Relaxed structures: Fm-3m HfN(100) on R-3m Sr2NI(10-11)

12 cells of HfN(100) on 4 of Sr2NI(10-11), with [011] along [2-31-1]; the film is strained by +2.8% and −0.7% in the plane and −0.1% along its normal. The learned potential PET-MAD placed the film on the substrate, for up to three pairs of terminations. DFT then relaxed up to 6 Å on each side of the interface, with the rest of the substrate held and the rest of the film rigid, and the same atoms of each slab alone.

The interface (72 Hf, 24 I, 96 N and 48 Sr atoms), relaxed in r2SCAN+rVV10:
240
Lattice="6.0041 7.7979 0 -10.0068 7.7979 0 0 0 50.4" pbc="T T F"
I 0.003 1.521 7.61
I -1.998 9.319 7.61
Sr -1.918 3.883 9.02
Sr 1.929 3.887 9.032
Sr -3.92 11.68 9.02
Sr -0.072 11.685 9.032
N -3.999 5.041 10.049
N -6 12.839 10.049
N -0.005 5.08 10.085
N -2.006 12.877 10.085
Sr -2.008 6.699 10.693
Sr -4.01 14.497 10.693
Sr -5.993 6.632 10.846
Sr 2.013 6.632 10.846
I -7.982 9.332 11.413
I -4.022 9.332 11.41
I 0.023 9.332 11.413
I 3.984 9.332 11.41
Sr -3.976 4.242 12.39
Sr -0.025 4.256 12.418
Sr -5.977 12.04 12.39
Sr -2.026 12.054 12.418
N -6.006 5.767 13.307
N -2.002 5.765 13.318
N 1.999 5.767 13.307
N -4.003 13.563 13.318
Sr -8.005 7.214 14.214
Sr -4.003 7.214 14.214
Sr 0 7.214 14.214
Sr 4.003 7.214 14.214
I 0 2.101 14.98
I -6.004 9.899 14.98
I -2.001 9.899 14.98
I 2.001 9.899 14.98
Sr -6.004 4.786 15.746
Sr -2.001 4.786 15.746
Sr 2.001 4.786 15.746
Sr -4.003 12.584 15.746
N -8.005 6.257 16.694
N -4.003 6.257 16.694
N 0 6.257 16.694
N 4.003 6.257 16.694
Sr -6.004 7.728 17.642
Sr -2.001 7.728 17.642
Sr 2.001 7.728 17.642
Sr -4.003 15.526 17.642
I -2.001 2.615 18.409
I 2.001 2.615 18.409
I -4.003 10.413 18.409
I 0 10.413 18.409
Sr -4.003 5.299 19.175
Sr 0 5.299 19.175
Sr 4.003 5.299 19.175
Sr -2.001 13.097 19.175
N -6.004 6.771 20.123
N -2.001 6.771 20.123
N 2.001 6.771 20.123
N -4.003 14.568 20.123
Sr -8.005 8.242 21.07
Sr -4.003 8.242 21.07
Sr 0 8.242 21.07
Sr 4.003 8.242 21.07
I -4.003 3.128 21.837
I 0 3.129 21.837
I -6.004 10.926 21.837
I -2.001 10.926 21.837
Sr -6.004 5.813 22.603
Sr -2.001 5.813 22.603
Sr 2.001 5.813 22.603
Sr -4.003 13.611 22.603
N -7.998 7.264 23.499
N -4.004 7.269 23.535
N -0.006 7.26 23.504
N 4.008 7.254 23.51
Sr 0.01 0.997 24.412
Sr -5.994 8.8 24.448
Sr -1.984 8.794 24.438
Sr 1.985 8.78 24.414
I -2.053 3.649 25.311
I -4.03 11.435 25.431
I 0.045 11.44 25.41
I 2.029 3.633 25.489
Sr -8.002 6.335 25.949
Sr -0.004 6.344 26.028
Sr -3.997 6.37 25.99
Sr 4.001 6.354 25.962
N 0.007 0.107 26.715
N 1.991 7.929 26.729
N -5.969 7.95 26.787
N -1.98 7.954 26.779
Sr 4.039 9.054 27.806
Sr -8.037 8.946 27.896
Sr -3.915 9.053 27.91
Sr 0.06 9.068 27.897
I -0.277 4.027 28.643
I -1.935 12.172 28.656
N -0.802 1.74 31.438
N -3.304 3.71 31.433
N -5.791 5.651 31.449
N 3.198 6.936 31.425
N -8.303 7.605 31.375
N -3.81 8.245 31.36
N 0.679 8.885 31.364
N -6.31 10.2 31.404
Hf -1.045 4.032 31.517
N 1.233 4.36 31.526
N -1.298 6.298 31.453
Hf 5.46 7.261 31.534
Hf -6.057 7.911 31.546
Hf 2.933 9.224 31.526
N -1.802 10.814 31.543
Hf 0.436 11.183 31.549
N -4.309 12.794 31.451
Hf -2.05 13.104 31.508
Hf 1.438 2.102 31.58
Hf 3.455 4.673 31.568
Hf -3.546 5.957 31.56
Hf 0.954 6.607 31.563
Hf -1.562 8.554 31.558
Hf -4.043 10.548 31.572
N 5.454 7.28 33.645
N 2.949 9.219 33.647
Hf -0.812 1.751 33.734
N 1.453 2.068 33.675
Hf -3.291 3.69 33.739
N -1.052 4.018 33.678
N 3.456 4.67 33.668
Hf -5.814 5.646 33.742
N -3.557 5.965 33.662
Hf -1.303 6.283 33.749
N 0.953 6.624 33.668
Hf 3.21 6.951 33.743
Hf -8.308 7.585 33.726
N -6.059 7.92 33.658
Hf -3.805 8.247 33.734
N -1.553 8.565 33.666
Hf 0.696 8.899 33.734
Hf -6.3 10.192 33.742
N -4.052 10.521 33.67
N 0.456 11.171 33.655
N -2.048 13.116 33.67
Hf 1.196 4.349 33.764
Hf -1.801 10.843 33.76
Hf -4.29 12.805 33.753
Hf 1.449 2.075 35.925
Hf -1.05 4.024 35.925
Hf 3.455 4.674 35.929
Hf -3.548 5.967 35.919
Hf 0.951 6.615 35.922
Hf 5.458 7.26 35.919
Hf -6.051 7.916 35.917
Hf -1.548 8.567 35.93
Hf 2.953 9.223 35.923
Hf -4.054 10.522 35.925
Hf 0.448 11.172 35.922
Hf -2.051 13.118 35.921
N -0.799 1.744 36
N -3.304 3.696 36.002
N 1.2 4.345 36.015
N -5.802 5.646 36.004
N -1.3 6.298 36.006
N 3.202 6.948 36.003
N -8.303 7.598 35.994
N -3.8 8.241 35.996
N 0.704 8.892 35.996
N -6.307 10.191 36
N -1.801 10.846 36.014
N -4.3 12.791 36.009
Hf -0.799 1.747 38.202
N 1.453 2.072 38.202
Hf -3.301 3.696 38.202
N -1.049 4.021 38.202
Hf 1.202 4.346 38.202
N 3.454 4.671 38.202
Hf -5.802 5.646 38.202
N -3.551 5.971 38.202
Hf -1.299 6.296 38.202
N 0.952 6.621 38.202
Hf 3.204 6.945 38.202
N 5.455 7.27 38.202
Hf -8.304 7.595 38.202
N -6.052 7.92 38.202
Hf -3.801 8.245 38.202
N -1.549 8.57 38.202
Hf 0.702 8.895 38.202
N 2.954 9.22 38.202
Hf -6.303 10.195 38.202
N -4.051 10.52 38.202
Hf -1.799 10.844 38.202
N 0.452 11.169 38.202
Hf -4.301 12.794 38.202
N -2.05 13.119 38.202
Hf 1.454 2.072 40.445
Hf -1.048 4.021 40.445
Hf 3.455 4.671 40.445
Hf -3.55 5.971 40.445
Hf 0.953 6.621 40.445
Hf 5.457 7.27 40.445
Hf -6.051 7.92 40.445
Hf -1.548 8.57 40.445
Hf 2.955 9.22 40.445
Hf -4.05 10.52 40.445
Hf 0.453 11.169 40.445
Hf -2.049 13.119 40.445
N -0.797 1.746 40.47
N -3.299 3.696 40.47
N 1.204 4.345 40.47
N -5.801 5.645 40.47
N -1.297 6.295 40.47
N 3.206 6.945 40.47
N -8.302 7.595 40.47
N -3.799 8.244 40.47
N 0.704 8.894 40.47
N -6.301 10.194 40.47
N -1.798 10.844 40.47
N -4.3 12.793 40.47
Hf -0.796 1.747 42.598
Hf -3.298 3.696 42.598
Hf 1.205 4.346 42.598
Hf -5.8 5.645 42.598
Hf -1.297 6.295 42.598
Hf 3.206 6.945 42.598
Hf -8.301 7.595 42.598
Hf -3.798 8.245 42.598
Hf 0.705 8.895 42.598
Hf -6.3 10.194 42.598
Hf -1.797 10.844 42.598
Hf -4.299 12.794 42.598
N 1.455 2.071 42.785
N -1.047 4.021 42.785
N 3.456 4.671 42.785
N -3.549 5.97 42.785
N 0.954 6.62 42.785
N 5.458 7.27 42.785
N -6.05 7.92 42.785
N -1.547 8.57 42.785
N 2.956 9.219 42.785
N -4.049 10.519 42.785
N 0.454 11.169 42.785
N -2.047 13.118 42.785

The strained slab of Fm-3m HfN(100) alone (72 Hf and 72 N atoms), relaxed in r2SCAN+rVV10:
144
Lattice="6.0041 7.7979 0 -10.0068 7.7979 0 0 0 25.6" pbc="T T F"
N -0.796 1.754 7.12
N -3.297 3.704 7.12
N 1.206 4.353 7.12
N -5.799 5.653 7.12
N -1.296 6.303 7.12
N 3.207 6.953 7.12
N -8.301 7.603 7.12
N -3.798 8.252 7.12
N 0.705 8.902 7.12
N -6.3 10.202 7.12
N -1.796 10.852 7.12
N -4.298 12.801 7.12
Hf 1.456 2.079 7.298
Hf -1.046 4.029 7.298
Hf 3.457 4.678 7.298
Hf -3.548 5.978 7.298
Hf 0.955 6.628 7.298
Hf 5.458 7.278 7.298
Hf -6.049 7.928 7.298
Hf -1.546 8.577 7.298
Hf 2.957 9.227 7.298
Hf -4.048 10.527 7.298
Hf 0.455 11.177 7.298
Hf -2.047 13.126 7.298
N 1.456 2.079 9.399
N -1.046 4.029 9.399
N 3.457 4.679 9.398
N -3.547 5.978 9.398
N 0.956 6.628 9.398
N 5.459 7.278 9.398
N -6.049 7.928 9.398
N -1.546 8.578 9.398
N 2.957 9.227 9.398
N -4.048 10.527 9.398
N 0.455 11.177 9.398
N -2.047 13.126 9.398
Hf -0.796 1.754 9.459
Hf -3.297 3.704 9.459
Hf 1.206 4.354 9.459
Hf -5.799 5.653 9.459
Hf -1.296 6.303 9.459
Hf 3.207 6.953 9.459
Hf -8.301 7.603 9.459
Hf -3.798 8.253 9.459
Hf 0.705 8.903 9.459
Hf -6.299 10.202 9.459
Hf -1.796 10.852 9.459
Hf -4.298 12.801 9.459
Hf 1.456 2.08 11.641
Hf -1.046 4.029 11.641
Hf 3.457 4.679 11.641
Hf -3.547 5.979 11.641
Hf 0.956 6.629 11.641
Hf 5.459 7.278 11.641
Hf -6.049 7.928 11.641
Hf -1.546 8.578 11.641
Hf 2.957 9.228 11.641
Hf -4.048 10.528 11.641
Hf 0.455 11.177 11.641
Hf -2.046 13.127 11.641
N -0.795 1.755 11.719
N -3.297 3.704 11.719
N 1.206 4.354 11.719
N -5.799 5.654 11.719
N -1.296 6.304 11.719
N 3.207 6.953 11.719
N -8.301 7.603 11.719
N -3.797 8.253 11.719
N 0.706 8.903 11.719
N -6.299 10.202 11.719
N -1.796 10.852 11.719
N -4.298 12.802 11.719
Hf -0.795 1.755 13.919
N 1.456 2.08 13.919
Hf -3.297 3.704 13.919
N -1.046 4.029 13.919
Hf 1.206 4.354 13.919
N 3.457 4.679 13.919
Hf -5.799 5.654 13.919
N -3.547 5.979 13.919
Hf -1.296 6.304 13.919
N 0.956 6.629 13.919
Hf 3.207 6.954 13.919
N 5.459 7.279 13.919
Hf -8.3 7.603 13.919
N -6.049 7.928 13.919
Hf -3.797 8.253 13.919
N -1.546 8.578 13.919
Hf 0.706 8.903 13.919
N 2.957 9.228 13.919
Hf -6.299 10.203 13.919
N -4.048 10.528 13.919
Hf -1.796 10.853 13.919
N 0.455 11.177 13.919
Hf -4.298 12.802 13.919
N -2.046 13.127 13.919
N -0.794 1.754 16.188
Hf 1.457 2.08 16.163
N -3.295 3.704 16.188
Hf -1.044 4.029 16.163
N 1.208 4.354 16.188
Hf 3.459 4.679 16.163
N -5.797 5.653 16.188
Hf -3.546 5.979 16.163
N -1.294 6.303 16.188
Hf 0.957 6.629 16.163
N 3.209 6.953 16.188
Hf 5.46 7.279 16.163
N -8.299 7.603 16.188
Hf -6.048 7.928 16.163
N -3.796 8.253 16.188
Hf -1.545 8.578 16.163
N 0.707 8.902 16.188
Hf 2.958 9.228 16.163
N -6.297 10.202 16.188
Hf -4.047 10.528 16.163
N -1.794 10.852 16.188
Hf 0.457 11.177 16.163
N -4.296 12.801 16.188
Hf -2.045 13.127 16.163
Hf -0.793 1.755 18.315
Hf -3.294 3.704 18.315
Hf 1.209 4.354 18.315
Hf -5.796 5.654 18.315
Hf -1.293 6.303 18.315
Hf 3.21 6.953 18.315
Hf -8.298 7.603 18.315
Hf -3.795 8.253 18.315
Hf 0.708 8.903 18.315
Hf -6.296 10.202 18.315
Hf -1.793 10.852 18.315
Hf -4.295 12.802 18.315
N 1.458 2.079 18.503
N -1.043 4.029 18.503
N 3.46 4.679 18.503
N -3.545 5.978 18.503
N 0.958 6.628 18.503
N 5.461 7.278 18.503
N -6.047 7.928 18.503
N -1.544 8.578 18.503
N 2.959 9.227 18.503
N -4.045 10.527 18.503
N 0.458 11.177 18.503
N -2.044 13.126 18.503
